Relaxed surfaces of ThNi2P2 (P4/nmm)

Miller indices refer to the conventional cell with roughly a = 4.1 Å, c = 9.1 Å. A slab's termination, or an adsorbate's site, needn't be the most stable one. Unless it was free, the lattice is the bulk crystal's, which may come from another functional.

A (100) slab (8 Ni, 8 P and 4 Th atoms), relaxed in RPBE:
20
Lattice="4.141 0 0 0 9.076 0 0 0 21.8315" pbc="T T F"
P 3.106 4.639 7.531
P 1.035 1.098 7.84
Ni 1.035 3.588 7.845
Th 1.035 6.772 7.981
Ni 3.106 0.057 8.129
Th 3.106 2.356 9.76
Ni 3.106 5.505 9.808
P 1.035 4.548 9.891
P 3.106 7.836 9.949
Ni 1.035 9.051 9.947
Ni 3.106 0.025 11.885
P 1.035 1.24 11.883
P 3.106 4.528 11.941
Ni 1.035 3.571 12.024
Th 1.035 6.72 12.072
Ni 1.035 9.019 13.703
Th 3.106 2.304 13.851
Ni 3.106 5.488 13.987
P 3.106 7.978 13.992
P 1.035 4.437 14.301

A (100) slab with H added as an adsorbate (1 H, 16 Ni, 16 P and 8 Th atoms), relaxed in RPBE with the first 20 atoms held:
41
Lattice="8.2819 0 0 0 9.076 0 0 0 21.8315" pbc="T T F"
P 3.106 4.639 6.281
P 7.247 4.639 6.281
P 1.035 1.098 6.59
P 5.176 1.098 6.59
Ni 1.035 3.588 6.595
Ni 5.176 3.588 6.595
Th 1.035 6.772 6.731
Th 5.176 6.772 6.731
Ni 3.106 0.057 6.879
Ni 7.247 0.057 6.879
Th 3.106 2.356 8.51
Th 7.247 2.356 8.51
P 1.035 4.548 8.641
P 5.176 4.548 8.641
Ni 3.106 5.505 8.558
Ni 7.247 5.505 8.558
P 3.106 7.836 8.699
P 7.247 7.836 8.699
Ni 1.035 9.051 8.697
Ni 5.176 9.051 8.697
P 1.035 1.217 10.602
P 5.176 1.254 10.643
Ni 3.084 0.031 10.669
Ni 7.268 0.031 10.669
P 3.101 4.517 10.687
P 7.252 4.517 10.687
Ni 1.035 3.549 10.779
Ni 5.176 3.575 10.757
Th 1.035 6.74 10.828
Th 5.176 6.708 10.81
Ni 5.176 9.001 12.431
Ni 1.035 0.02 12.556
Th 3.069 2.31 12.64
Th 7.284 2.31 12.64
Ni 3.108 5.498 12.722
Ni 7.245 5.498 12.722
P 3.112 7.937 12.714
P 7.241 7.937 12.714
P 5.176 4.438 13.038
P 1.035 4.476 13.028
H 1.035 1.332 13.576

A (100) slab with N added as an adsorbate (1 N, 16 Ni, 16 P and 8 Th atoms), relaxed in RPBE with the first 20 atoms held:
41
Lattice="8.2819 0 0 0 9.076 0 0 0 21.8315" pbc="T T F"
P 3.106 4.639 6.281
P 7.247 4.639 6.281
P 1.035 1.098 6.59
P 5.176 1.098 6.59
Ni 1.035 3.588 6.595
Ni 5.176 3.588 6.595
Th 1.035 6.772 6.731
Th 5.176 6.772 6.731
Ni 3.106 0.057 6.879
Ni 7.247 0.057 6.879
Th 3.106 2.356 8.51
Th 7.247 2.356 8.51
P 1.035 4.548 8.641
P 5.176 4.548 8.641
Ni 3.106 5.505 8.558
Ni 7.247 5.505 8.558
P 3.106 7.836 8.699
P 7.247 7.836 8.699
Ni 1.035 9.051 8.697
Ni 5.176 9.051 8.697
P 1.035 1.209 10.595
Ni 3.103 0.042 10.679
Ni 7.248 0.042 10.679
P 5.176 1.257 10.659
P 3.114 4.488 10.695
P 7.238 4.488 10.695
Ni 1.035 3.556 10.782
Ni 5.176 3.556 10.773
Th 1.035 6.738 10.762
Th 5.176 6.693 10.774
Ni 5.176 8.96 12.394
Ni 1.035 8.971 12.554
Ni 3.139 5.54 12.702
Ni 7.212 5.541 12.702
P 3.113 7.902 12.679
P 7.239 7.902 12.679
Th 2.887 2.27 12.852
Th 7.465 2.27 12.851
P 1.035 4.656 12.945
P 5.176 4.462 13.028
N 1.035 1.552 13.712

A (100) slab with N added as an adsorbate (1 N, 16 Ni, 16 P and 8 Th atoms), relaxed in RPBE with the first 20 atoms held:
41
Lattice="8.2819 0 0 0 9.076 0 0 0 21.8315" pbc="T T F"
P 3.106 4.639 6.281
P 7.247 4.639 6.281
P 1.035 1.098 6.59
P 5.176 1.098 6.59
Ni 1.035 3.588 6.595
Ni 5.176 3.588 6.595
Th 1.035 6.772 6.731
Th 5.176 6.772 6.731
Ni 3.106 0.057 6.879
Ni 7.247 0.057 6.879
Th 3.106 2.356 8.51
Th 7.247 2.356 8.51
P 1.035 4.548 8.641
P 5.176 4.548 8.641
Ni 3.106 5.505 8.558
Ni 7.247 5.505 8.558
P 3.106 7.836 8.699
P 7.247 7.836 8.699
Ni 1.035 9.051 8.697
Ni 5.176 9.051 8.697
Ni 1.035 3.441 10.539
Ni 3.125 0.036 10.648
Ni 7.228 0.036 10.648
P 1.035 1.206 10.629
P 5.176 1.279 10.653
Ni 5.176 3.625 10.807
P 3.038 4.544 10.816
P 7.314 4.544 10.816
Th 1.035 6.72 10.776
Th 5.176 6.709 10.81
Ni 1.035 8.933 12.42
Ni 5.176 9.017 12.447
Th 2.987 2.36 12.722
Th 7.365 2.36 12.722
P 3.124 7.985 12.744
P 7.228 7.985 12.744
Ni 3.031 5.573 12.825
Ni 7.321 5.574 12.825
P 5.176 4.497 13.055
P 1.035 4.821 13.624
N 1.035 3.095 13.719
